Relaxed point defects in Ag2HgSnTeS3 (Cm)

Each is one defect in a periodic cell, named by the atoms that it adds and removes. Nearby atoms may have rearranged, and its site needn't be the most stable one. Unless it was free, the lattice is the bulk crystal's, which may come from another functional.

Sn in place of one Ag atom (Ag11Hg6S18Sn7Te6, charge +2, atomic moments summing to 0.7 μB), loosely relaxed in r2SCAN+rVV10:
48
Lattice="8.3618 -4.066 -6.0557 -8.5178 4.066 -6.0919 8.4398 8.1321 0.0181" pbc="T T T"
S 6.304 6.231 -10.811
S 2.076 2.176 -10.642
Hg 6.012 4.08 -9.35
Hg 1.87 -0.113 -9.158
Sn 1.856 4.196 -9.238
Sn 6.066 8.081 -9.247
S 4.118 0.014 -7.852
S 8.244 3.953 -7.911
S -0.145 4.078 -7.905
S 4.055 8.131 -7.937
Te -4.622 4.018 -7.516
Te 12.342 4.037 -7.548
Te 3.974 4.143 -7.51
Te 8.147 8.118 -7.458
Te -0.274 8.158 -7.477
Te 8.194 -0.042 -7.431
Ag 0.048 10.665 -6.219
Ag 4.411 -1.749 -6.11
Ag 4.334 1.769 -6.088
Ag 0.105 2.389 -6.084
Ag 0.075 5.737 -6.054
Ag 8.558 5.669 -6.133
Sn 8.466 -2.618 -5.993
Ag 12.75 1.675 -6.038
Ag 8.54 2.416 -5.975
Ag -4.162 6.406 -6.042
Ag 4.258 6.53 -6.013
Ag 4.247 9.751 -6.044
S 2.164 1.975 -4.751
S -2.098 2.158 -4.784
S 6.373 5.953 -4.781
S 10.624 6.177 -4.796
S 10.611 2 -4.671
S 6.363 2.171 -4.675
S -2.079 5.963 -4.681
S 2.11 6.164 -4.67
S 2.059 10.068 -4.725
S 6.352 -2.07 -4.589
Hg 5.85 8.111 -3.477
Sn 1.945 -0.013 -3.377
Sn -2.324 4.015 -3.242
Hg 1.98 4.036 -3.177
Sn 6.156 4.116 -3.199
Hg 10.279 4.158 -3.217
Sn 1.853 8.125 -3.237
Hg 6.083 0.246 -3.036
S 8.261 8.065 -2.174
S 4.197 4.029 -1.794

Sn in place of one Hg atom (Ag12Hg5S18Sn7Te6, charge +2), loosely relaxed in r2SCAN+rVV10:
48
Lattice="8.3618 -4.066 -6.0557 -8.5178 4.066 -6.0919 8.4398 8.1321 0.0181" pbc="T T T"
S 6.281 6.192 -10.795
S 2.03 2.034 -10.722
Sn 6 8.149 -9.387
Sn 2.044 -0.002 -9.298
Hg 6.023 4.068 -9.302
Sn 1.825 4.107 -9.224
S 4.082 0.014 -7.929
S -0.176 4.047 -7.912
S 8.273 4.077 -7.898
S 4.095 8.122 -7.92
Te -4.524 4.072 -7.551
Te 8.233 8.116 -7.612
Te 8.108 0.028 -7.507
Te 3.952 4.054 -7.499
Te 12.382 4.083 -7.464
Te -0.284 8.111 -7.527
Ag 8.516 -2.369 -6.085
Ag 12.735 1.671 -6.051
Ag 0.03 2.367 -6.07
Ag 0.082 5.728 -6.07
Ag -4.163 6.439 -6.104
Ag 4.287 6.452 -6.06
Ag 4.273 9.842 -6.109
Ag 0.077 10.503 -6.092
Ag 4.262 -1.667 -6.024
Ag 4.249 1.697 -6.001
Ag 8.525 2.417 -6.035
Ag 8.493 5.734 -6.031
S 6.362 -2.095 -4.725
S 2.081 1.936 -4.705
S 10.57 1.879 -4.701
S -2.121 2.068 -4.732
S 6.349 2.146 -4.718
S -2.103 6.002 -4.747
S 6.34 6.001 -4.702
S 2.123 6.24 -4.712
S 10.548 6.198 -4.691
S 2.117 10.163 -4.648
Sn -2.249 4.041 -3.328
Sn 1.897 -0.002 -3.233
Hg 6.087 0.044 -3.229
Hg 1.888 4.064 -3.209
Sn 6.133 4.066 -3.218
Hg 10.323 4.062 -3.212
Sn 1.914 8.088 -3.154
Hg 6.122 8.076 -3.172
S 4.144 4.071 -1.844
S 8.371 8.132 -1.829

Sn in place of one Hg atom (Ag12Hg5S18Sn7Te6, charge +1, atomic moments summing to 0.7 μB), loosely relaxed in r2SCAN+rVV10:
48
Lattice="8.3618 -4.066 -6.0557 -8.5178 4.066 -6.0919 8.4398 8.1321 0.0181" pbc="T T T"
S 2.024 2.234 -10.801
S 6.267 6.2 -10.778
Sn 1.983 -0.003 -9.411
Hg 6.016 4.063 -9.303
Sn 1.825 4.175 -9.272
Sn 6.028 8.134 -9.318
S 4.091 0.009 -7.919
S -0.165 4.06 -7.933
S 8.28 4.069 -7.926
S 4.082 8.122 -7.907
Te 8.136 0.016 -7.483
Te -4.521 4.059 -7.529
Te 3.933 4.065 -7.517
Te 12.369 4.077 -7.491
Te -0.291 8.127 -7.509
Te 8.151 8.114 -7.501
Ag 8.494 -2.394 -6.063
Ag 12.729 1.682 -6.05
Ag 0.069 2.389 -6.083
Ag 0.065 5.732 -6.079
Ag -4.152 6.446 -6.096
Ag 4.297 6.446 -6.051
Ag 4.313 9.817 -6.076
Ag 0.062 10.527 -6.069
Ag 4.267 -1.67 -6.039
Ag 4.254 1.697 -6.029
Ag 8.499 2.428 -6.045
Ag 8.517 5.702 -6.042
S 6.341 -2.124 -4.7
S 2.101 1.925 -4.699
S 10.566 1.988 -4.704
S -2.083 2.109 -4.717
S 6.336 2.14 -4.708
S -2.098 5.998 -4.732
S 6.358 5.997 -4.7
S 2.127 6.136 -4.721
S 10.556 6.209 -4.686
S 2.119 9.962 -4.728
Sn -2.254 4.058 -3.273
Sn 1.906 -0.002 -3.22
Hg 6.088 0.025 -3.219
Hg 1.897 4.035 -3.184
Sn 6.143 4.068 -3.216
Hg 10.326 4.097 -3.181
Sn 1.913 8.02 -3.203
Hg 6.112 8.102 -3.201
S 4.162 4.071 -1.841
S 8.368 8.13 -1.828
